Relaxed surfaces of BiLiO4H2 (P21/c)

Miller indices refer to the conventional cell with roughly a = 6.4 Å, b = 4.7 Å, c = 6.1 Å, beta = 121.4°. A slab's termination, or an adsorbate's site, needn't be the most stable one. Unless it was free, the lattice is the bulk crystal's, which may come from another functional.

A (100) slab (4 Bi, 8 H, 4 Li and 16 O atoms), relaxed in r2SCAN+D4:
32
Lattice="4.5802 0 0 0 5.9862 0 0 0 25.3495" pbc="T T F"
Li 2.273 1.233 7.678
H 1.224 4.94 7.897
O 1.041 5.886 8.037
O 1.331 2.883 8.127
H 0.406 2.632 8.337
O 3.589 1.596 9.003
O 3.415 4.517 9.035
Bi 0.03 5.964 9.903
Bi 2.356 3.026 9.994
O 1.297 1.399 10.839
O 1.086 4.424 10.905
H 2.673 0.567 11.481
H 4.293 3.581 11.558
O 3.517 0.104 11.712
O 3.463 3.09 11.786
Li 0.049 1.533 12.645
Li 2.339 4.584 12.704
O 1.227 0.027 13.638
O 1.173 3.027 13.564
H 2.002 2.536 13.792
H 0.383 5.55 13.868
O 3.376 1.693 14.444
O 3.587 4.718 14.511
Bi 2.32 0.153 15.446
Bi 0.066 3.091 15.355
O 1.124 1.6 16.314
O 1.299 4.521 16.347
H 2.696 3.485 17.012
O 3.621 3.234 17.223
O 3.331 0.231 17.313
H 3.514 1.177 17.452
Li 4.563 4.884 17.671

A (100) slab (4 Bi, 8 H, 4 Li and 16 O atoms), relaxed in r2SCAN+D4 with the first 12 atoms held:
32
Lattice="4.5802 0 0 0 5.9862 0 0 0 24.4114" pbc="T T F"
O 1.251 1.414 10.898
O 1.039 4.407 10.898
H 2.625 0.581 11.511
H 4.245 3.574 11.511
O 3.463 0.102 11.737
O 3.407 3.095 11.737
Li 0 1.562 12.675
Li 2.29 4.555 12.675
O 1.173 0.029 13.613
O 1.117 3.022 13.613
H 1.955 2.543 13.839
H 0.335 5.536 13.839
Li 2.16 1.271 7.65
Li 0.13 4.264 7.65
O 1.11 2.753 8.02
O 1.181 5.746 8.02
H 0.284 2.278 8.32
H 2.006 5.271 8.32
O 3.524 1.547 8.913
O 3.346 4.54 8.913
Bi 4.575 0.002 9.992
Bi 2.295 2.995 9.992
O 3.328 1.725 14.389
O 3.542 4.718 14.389
Bi 2.312 0.158 15.414
Bi 4.558 3.152 15.414
O 0.978 1.504 16.257
O 1.312 4.497 16.257
H 4.27 0.549 17.038
H 2.6 3.542 17.038
O 3.421 0.06 17.171
O 3.45 3.053 17.171

A (100) slab (4 Bi, 8 H, 4 Li and 16 O atoms), relaxed in r2SCAN+D4 with the first 12 atoms held:
32
Lattice="4.5802 0 0 0 5.9862 0 0 0 24.4114" pbc="T T F"
O 1.251 1.414 10.898
O 1.039 4.407 10.898
H 2.625 0.581 11.511
H 4.245 3.574 11.511
O 3.463 0.102 11.737
O 3.407 3.095 11.737
Li 0 1.562 12.675
Li 2.29 4.555 12.675
O 1.173 0.029 13.613
O 1.117 3.022 13.613
H 1.955 2.543 13.839
H 0.335 5.536 13.839
Li 2.16 1.272 7.648
Li 0.13 4.266 7.648
O 1.108 2.753 8.018
O 1.183 5.746 8.018
H 0.282 2.279 8.318
H 2.008 5.272 8.318
O 3.524 1.547 8.912
O 3.346 4.54 8.912
Bi 4.575 0.002 9.99
Bi 2.295 2.995 9.99
O 3.34 1.716 14.375
O 3.53 4.709 14.375
Bi 2.319 0.168 15.408
Bi 4.551 3.162 15.408
O 0.978 1.509 16.26
O 1.313 4.502 16.26
H 4.23 0.563 17.08
O 3.387 2.915 17.103
H 2.641 3.556 17.08
O 3.483 5.908 17.103

A (001) slab (4 Bi, 8 H, 4 Li and 16 O atoms), relaxed in r2SCAN+D4 with the first 13 atoms held:
32
Lattice="4.5802 0 0 0 6.2773 0 0 0 24.8877" pbc="T T F"
Bi 0 0 10.625
Li 0 3.139 10.625
H 2.625 1.641 10.897
O 3.463 1.598 11.425
O 3.329 4.753 11.382
O 1.173 3.189 12.422
O 1.039 0.035 12.465
H 0.335 3.147 12.95
Li 2.29 1.649 13.222
Bi 2.29 4.788 13.222
H 4.245 0.151 13.493
O 3.407 0.109 14.021
O 3.541 3.264 13.978
O 1.413 5.663 7.208
H 0.48 5.648 7.465
Bi 2.204 1.333 7.975
H 4.305 3.305 8.24
Li 2.449 4.689 8.452
O 3.503 3.121 8.742
O 3.602 6.25 8.759
O 1.276 1.477 9.854
O 1.142 4.646 9.907
H 1.947 4.6 10.49
O 1.232 4.846 15.001
O 1.017 1.56 15.075
Li 0.029 0 15.532
H 1.828 1.497 15.612
Bi 0.03 3.361 15.854
O 3.942 5.148 16.875
O 2.811 2.322 16.951
H 3.07 4.995 17.259
O 1.863 3.172 17.352

A (10-2) slab (8 Bi, 16 H, 8 Li and 32 O atoms), relaxed in r2SCAN+D4 with the first 22 atoms held:
64
Lattice="4.5802 0 0 0 10.8927 0 0 0 27.5164" pbc="T T F"
O 3.541 4.467 12.157
O 3.329 9.913 12.157
Li 2.29 2.687 12.262
Li 0 8.134 12.262
O 1.039 0.908 12.367
O 1.251 6.354 12.367
H 4.245 1.5 13.214
H 2.625 6.946 13.214
O 3.407 1.714 13.699
O 3.463 7.161 13.699
O 1.117 3.588 13.817
Bi 0 5.374 13.758
O 1.173 9.035 13.817
Bi 2.29 10.821 13.758
H 1.955 3.803 14.302
H 0.335 9.249 14.302
O 3.329 4.395 15.149
O 3.541 9.841 15.149
Li 0 2.615 15.254
Li 2.29 8.062 15.254
O 1.251 0.836 15.359
O 1.039 6.282 15.359
H 3.136 7.961 7.006
O 2.896 7.352 7.713
O 0.918 3.687 7.847
Bi 0.036 5.713 7.759
H 1.85 3.794 8.097
O 3.296 4.678 9.09
O 1.834 0.351 9.224
O 2.788 10.313 9.237
Li 2.134 8.101 9.319
Li 4.556 3.187 9.4
O 0.948 6.466 9.487
H 2.808 1.698 10.034
H 4.237 7.045 10.279
O 3.613 1.914 10.541
O 3.372 7.283 10.715
Bi 2.296 5.469 10.753
Bi 0.027 10.852 10.759
O 1.194 3.661 10.853
O 1.071 8.953 10.85
H 1.925 9.157 11.299
H 0.381 3.863 11.385
H 2.671 1.439 16.131
H 4.216 7.038 16.217
O 3.484 1.642 16.663
O 3.361 7.243 16.666
Bi 2.317 5.344 16.757
O 1.081 8.912 16.801
Bi 0.006 10.726 16.763
O 1.323 3.388 16.975
H 1.947 9.15 17.238
H 0.518 3.604 17.483
O 3.238 9.73 18.03
Li 2.266 2.116 18.117
Li 4.424 8.094 18.198
O 4.124 4.951 18.292
O 0.498 5.882 18.28
O 1.006 0.624 18.426
H 4.14 1.508 19.42
O 3.208 1.616 19.67
O 0.606 8.843 19.803
Bi 2.326 10.482 19.757
H 0.846 8.235 20.51

A (21-1) slab (8 Bi, 16 H, 8 Li and 32 O atoms), relaxed in r2SCAN+D4:
64
Lattice="7.5374 0 0 0.5101 7.6522 0 0 0 27.127" pbc="T T F"
H 3.646 0.896 7.264
O 2.94 0.545 7.821
H 1.51 1.464 8.403
O 0.623 1.686 8.771
O 5.64 0.763 9.124
O 4.79 5.696 9.071
H 5.76 5.682 9.291
Bi 4.281 7.644 9.666
H 5.83 2.28 9.834
Bi 8.02 7.633 9.764
Li 7.789 3.883 9.867
Li 4.28 4.028 9.917
O 7.325 5.778 9.957
O 2.401 6.949 10.23
O 3.264 1.992 10.292
O 6.01 3.131 10.324
O 4.876 7.049 11.627
O 7.153 0.621 11.704
O 0.881 3.308 11.676
O 3.548 4.421 11.666
H 4.493 0.217 12.159
Bi 2.786 2.529 12.226
H 4.404 4.532 12.157
Li 3.027 6.392 12.22
Bi 6.538 2.552 12.315
Li 6.715 6.339 12.252
H 1.067 4.878 12.377
H 1.125 0.599 12.544
O 2.024 0.703 12.945
O 4.674 1.803 12.882
O 5.945 4.491 12.904
O 1.168 5.715 12.896
O 7.182 1.953 14.231
O 2.405 3.177 14.223
O 3.676 5.864 14.245
O 6.326 6.965 14.182
H 7.225 7.069 14.583
H 7.282 2.79 14.75
Bi 1.811 5.116 14.812
Li 1.634 1.329 14.875
Li 5.323 1.276 14.907
Bi 5.564 5.139 14.901
H 3.946 3.136 14.97
H 3.857 7.451 14.968
O 1.197 7.047 15.423
O 3.474 0.619 15.5
O 4.801 3.246 15.461
O 7.469 4.36 15.451
O 2.34 4.537 16.803
O 5.085 5.676 16.835
O 5.949 0.719 16.897
O 1.025 1.89 17.17
Li 4.069 3.64 17.21
Li 0.561 3.784 17.26
H 2.52 5.388 17.293
Bi 0.33 0.035 17.363
Bi 4.069 0.024 17.461
H 2.59 1.986 17.836
O 2.71 6.905 18.003
O 3.56 1.972 18.056
O 7.727 5.982 18.356
H 6.839 6.203 18.724
O 5.41 7.122 19.306
H 4.704 6.772 19.863
